Relaxed structures: P42/mnm TaO2(100) on Fm-3m HfO2(110)

6 cells of TaO2(100) on 5 of HfO2(110), with [001] along [1-11]; the film is strained by +3.9% and +1.9% in the plane and −4.3% along its normal. The learned potential PET-MAD placed the film on the substrate, for up to three pairs of terminations. DFT then relaxed up to 6 Å on each side of the interface, with the rest of the substrate held and the rest of the film rigid, and the same atoms of each slab alone.

The interface (55 Hf, 170 O and 30 Ta atoms), relaxed in r2SCAN+rVV10:
255
Lattice="-7.1247 5.0379 0 -3.5624 -10.0759 0 0 0 44.8" pbc="T T F"
O -8.905 -6.252 6.751
O -5.343 -6.252 6.751
O -8.905 -3.826 6.754
O -5.343 -3.826 6.754
O -1.781 -3.826 6.754
O -8.905 -1.214 6.751
O -5.343 -1.214 6.751
O -1.781 -1.214 6.751
O -5.343 1.212 6.754
O -1.781 1.212 6.754
Hf -7.124 -5.042 7.009
Hf -3.561 -5.042 7.009
Hf -7.124 -0.004 7.009
Hf -3.561 -0.004 7.009
Hf -7.124 5.034 7.009
Hf -5.342 -7.559 8.406
Hf -8.904 -2.521 8.406
Hf -5.342 -2.521 8.406
Hf -1.779 -2.521 8.406
Hf -5.342 2.517 8.406
O -3.561 -8.814 8.579
O -7.123 -6.313 8.577
O -3.56 -6.313 8.577
O -7.124 -3.776 8.579
O -3.561 -3.776 8.579
O -7.123 -1.275 8.577
O -3.56 -1.275 8.577
O -7.124 1.262 8.579
O -3.561 1.262 8.579
O -7.123 3.763 8.577
O -5.343 -8.813 10.359
O -8.905 -6.293 10.358
O -5.343 -6.293 10.358
Hf -7.125 -5.038 10.43
Hf -3.563 -5.038 10.43
O -8.905 -3.775 10.359
O -5.343 -3.775 10.359
O -1.78 -3.775 10.359
O -8.905 -1.255 10.358
O -5.343 -1.255 10.358
O -1.781 -1.255 10.358
Hf -7.125 0 10.43
Hf -3.563 0 10.43
Hf -0.001 0 10.43
O -5.343 1.263 10.359
O -3.562 -8.816 12.144
Hf -5.343 -7.557 12.144
O -7.125 -6.297 12.144
O -3.562 -6.297 12.144
O -7.125 -3.778 12.144
O -3.562 -3.778 12.144
Hf -8.906 -2.519 12.144
Hf -5.343 -2.519 12.144
Hf -1.781 -2.519 12.144
O -7.125 -1.259 12.144
O -3.562 -1.259 12.144
O -7.125 1.26 12.144
O -3.562 1.26 12.144
Hf -5.343 2.519 12.144
O -7.125 3.779 12.144
O -5.344 -6.297 13.925
Hf -7.125 -5.038 13.925
Hf -3.562 -5.038 13.925
O -8.906 -3.778 13.925
O -5.344 -3.779 13.925
O -1.781 -3.779 13.925
O -8.906 -1.259 13.925
O -5.343 -1.26 13.925
O -1.781 -1.259 13.925
Hf -7.125 0 13.925
Hf -3.562 0 13.925
Hf 0 0 13.925
O -5.343 1.26 13.925
O -1.781 1.26 13.925
O -5.343 3.779 13.925
O -3.562 -8.816 15.706
Hf -5.343 -7.557 15.706
O -7.125 -6.297 15.706
O -3.562 -6.297 15.706
O -7.125 -3.778 15.706
O -3.562 -3.778 15.706
Hf -8.906 -2.519 15.706
Hf -5.343 -2.519 15.706
Hf -1.781 -2.519 15.706
O -7.125 -1.259 15.706
O -3.562 -1.259 15.706
O -7.125 1.26 15.706
O -3.562 1.26 15.706
Hf -5.343 2.519 15.706
O -7.125 3.779 15.706
O -5.344 -6.297 17.488
Hf -7.125 -5.038 17.488
Hf -3.562 -5.038 17.488
O -8.906 -3.778 17.488
O -5.344 -3.779 17.488
O -1.781 -3.779 17.488
O -8.906 -1.259 17.488
O -5.343 -1.26 17.488
O -1.781 -1.259 17.488
Hf -7.125 0 17.488
Hf -3.562 0 17.488
Hf 0 0 17.488
O -5.343 1.26 17.488
O -1.781 1.26 17.488
O -5.343 3.779 17.488
O -3.562 -8.816 19.269
Hf -5.343 -7.557 19.269
O -7.125 -6.297 19.269
O -3.562 -6.297 19.269
O -7.125 -3.778 19.269
O -3.562 -3.778 19.269
Hf -8.906 -2.519 19.269
Hf -5.343 -2.519 19.269
Hf -1.781 -2.519 19.269
O -7.125 -1.259 19.269
O -3.562 -1.259 19.269
O -7.125 1.26 19.269
O -3.562 1.26 19.269
Hf -5.343 2.519 19.269
O -7.125 3.779 19.269
O -8.9 -6.063 20.761
O -5.393 -8.727 21
O -5.394 -6.22 21.003
Hf -7.16 -5.139 21.005
O -1.779 -3.665 20.976
Hf -7.135 0.046 21.008
Hf -10.624 -5.035 21.069
Hf -3.538 -5 21.068
O -5.324 -3.701 21.078
O -8.847 -1.127 21.133
O -5.431 -1.15 21.085
O -1.744 -1.132 21.067
Hf -3.565 0.032 21.109
O -8.815 -3.638 21.215
O -5.344 1.379 21.174
O -3.685 -6.436 22.643
O -6.881 3.559 22.644
Hf -5.485 -7.514 22.737
Hf -1.702 -2.401 22.711
O -3.576 -1.394 22.714
O -7.303 -6.46 22.762
Hf -5.278 -2.582 22.864
Hf -9.074 -2.469 22.949
O -3.814 -8.969 22.951
O -3.275 -3.903 22.976
O -7.413 1.065 23.026
O -3.356 1.074 23.038
O -7.127 -1.733 23.141
Hf -5.288 2.098 23.202
O -5.776 -4.473 23.544
O -8.66 -4.142 24.004
O -5.402 0.405 24.346
O -1.595 -1.255 24.419
Hf -3.945 -5.212 24.467
Hf -6.837 4.795 24.462
O -9.216 -1.1 24.575
O -5.284 -6.754 24.719
O -4.801 -2.25 24.781
Hf -3.552 -0.556 24.815
Hf -7.357 -0.182 24.753
O -5.407 3.325 24.754
Hf -7.201 -5.307 24.893
O -4.151 -9.101 25.821
O -6.497 -3.861 26.046
O -3.183 0.99 25.971
O -3.825 -4.314 26.207
O -6.511 -1.124 26.282
O -8.136 0.889 26.335
O -8.907 -5.039 26.511
O -6.783 -6.38 26.617
O -3.304 -1.611 26.583
Ta -5.187 -2.717 26.795
Ta -5.66 -7.974 26.983
Ta -2.599 -3.222 27.442
Ta -10.315 -4.042 27.556
Ta -7.368 -0.4 27.956
Ta -8.068 -6.09 28.085
O -6.377 -2.064 28.405
O -1.434 0.774 28.363
O -2.057 -4.926 28.497
O -9.251 -2.822 28.501
O -3.46 2.368 28.533
O -4.202 -3.387 28.579
O -6.356 4.442 28.702
O -1.575 -2.082 28.759
O -6.417 0.961 28.778
O -4.473 -6.155 28.925
O -7.046 -4.784 28.986
O -3.861 -0.265 29.014
Ta -2.578 -6.319 29.837
Ta -5.133 -4.634 29.835
Ta -7.576 -2.831 29.843
Ta -4.658 1.39 29.832
Ta -6.852 2.855 29.841
Ta -2.207 -0.451 29.858
O -3.394 -4.659 30.91
O -2.778 1.22 30.907
O -5.753 -2.96 30.964
O -0.456 -0.443 30.98
O -5.153 2.98 31.037
O -3.635 -7.583 31.138
O -8.453 -4.19 31.136
O -8.114 -1.299 31.132
O -7.825 1.657 31.145
O -6.011 -5.846 31.23
O -3.037 -1.697 31.164
O -5.443 0.038 31.199
Ta -5.43 -7.541 32.231
Ta -7.804 -5.862 32.231
Ta -10.179 -4.182 32.231
Ta -2.461 -3.343 32.231
Ta -4.836 -1.663 32.231
Ta -7.211 0.016 32.231
O -1.86 -5.018 33.34
O -4.234 -3.339 33.34
O -6.609 -1.659 33.34
O -1.266 0.86 33.34
O -3.641 2.539 33.34
O -6.016 4.218 33.34
O -4.566 -6.325 33.58
O -6.941 -4.646 33.58
O -9.316 -2.967 33.58
O -1.597 -2.127 33.58
O -3.972 -0.448 33.58
O -6.347 1.232 33.58
Ta -2.742 -6.262 34.589
Ta -5.117 -4.583 34.589
Ta -7.492 -2.903 34.589
Ta -2.148 -0.384 34.589
Ta -4.523 1.295 34.589
Ta -6.898 2.974 34.589
O -3.341 -4.584 35.739
O -5.716 -2.905 35.739
O -8.091 -1.226 35.739
O -0.372 -0.386 35.739
O -2.747 1.294 35.739
O -5.122 2.973 35.739
O -3.553 -7.419 36.08
O -5.928 -5.74 36.08
O -8.303 -4.061 36.08
O -2.959 -1.542 36.08
O -5.334 0.138 36.08
O -7.709 1.817 36.08
Ta -5.428 -7.55 36.9
Ta -7.803 -5.87 36.9
Ta -10.178 -4.191 36.9
Ta -2.46 -3.351 36.9
Ta -4.835 -1.672 36.9
Ta -7.209 0.007 36.9
O -4.418 -8.64 38.146
O -6.793 -6.961 38.146
O -9.168 -5.281 38.146
O -3.824 -2.762 38.146
O -6.199 -1.083 38.146
O -8.574 0.596 38.146

The strained slab of P42/mnm TaO2(100) alone (60 O and 30 Ta atoms), relaxed in r2SCAN+rVV10:
90
Lattice="-7.1247 5.0379 0 -3.5624 -10.0759 0 0 0 25.6" pbc="T T F"
O -3.957 -8.465 6.75
O -5.739 -0.909 6.75
O -5.965 -6.211 7.139
O -8.325 -4.576 7.148
O -2.982 -2.057 7.148
O -7.746 1.346 7.139
Ta -5.051 -7.68 8.136
Ta -6.832 -0.122 8.136
Ta -10.006 -4.194 8.162
Ta -4.663 -1.676 8.162
Ta -7.375 -5.726 8.265
Ta -2.031 -3.207 8.265
O -6.986 -7.642 8.964
O -9.292 -6.008 9.015
O -3.949 -3.489 9.014
O -6.462 -1.918 9.046
O -8.767 -0.085 8.964
O -1.119 0.6 9.046
O -4.284 -6.373 9.337
O -6.065 1.184 9.338
O -9.045 -3.014 9.353
O -3.701 -0.495 9.352
O -6.565 -4.584 9.542
O -1.221 -2.065 9.542
Ta -2.485 -6.318 10.45
Ta -4.266 1.239 10.45
Ta -4.681 -4.71 10.522
Ta -6.462 2.848 10.523
Ta -7.365 -2.855 10.571
Ta -2.022 -0.336 10.571
O -2.982 -4.579 11.544
O -5.462 -2.994 11.468
O -4.763 2.977 11.544
O -7.243 4.563 11.468
O -7.798 -1.203 11.566
O -2.455 1.316 11.566
O -3.356 -7.576 11.798
O -5.697 -5.866 11.807
O -8.091 -4.218 11.794
O -2.748 -1.7 11.794
O -5.137 -0.019 11.798
O -7.478 1.692 11.807
Ta -5.114 -7.55 12.876
Ta -7.489 -5.871 12.876
Ta -9.864 -4.192 12.876
Ta -2.146 -3.352 12.876
Ta -4.521 -1.673 12.876
Ta -6.896 0.007 12.876
O -4.513 -9.226 13.986
O -6.888 -7.546 13.986
O -9.263 -5.867 13.986
O -3.919 -3.348 13.986
O -6.294 -1.669 13.986
O -8.669 0.011 13.986
O -4.251 -6.335 14.226
O -6.626 -4.655 14.226
O -9.001 -2.976 14.226
O -1.282 -2.136 14.226
O -3.657 -0.457 14.226
O -6.032 1.222 14.226
Ta -2.427 -6.271 15.234
Ta -4.802 -4.592 15.234
Ta -7.177 -2.913 15.234
Ta -1.833 -0.394 15.234
Ta -4.208 1.286 15.234
Ta -6.583 2.965 15.234
O -3.026 -4.593 16.385
O -5.401 -2.914 16.385
O -7.776 -1.235 16.385
O -2.432 1.284 16.385
O -4.807 2.963 16.385
O -7.182 4.643 16.385
O -3.237 -7.428 16.726
O -5.612 -5.749 16.726
O -7.987 -4.07 16.726
O -2.644 -1.551 16.726
O -5.019 0.128 16.726
O -7.393 1.808 16.726
Ta -5.113 -7.559 17.545
Ta -7.488 -5.88 17.545
Ta -9.863 -4.2 17.545
Ta -2.144 -3.361 17.545
Ta -4.519 -1.681 17.545
Ta -6.894 -0.002 17.545
O -4.103 -8.649 18.792
O -6.478 -6.97 18.792
O -8.853 -5.291 18.792
O -3.509 -2.772 18.792
O -5.884 -1.092 18.792
O -8.259 0.587 18.792
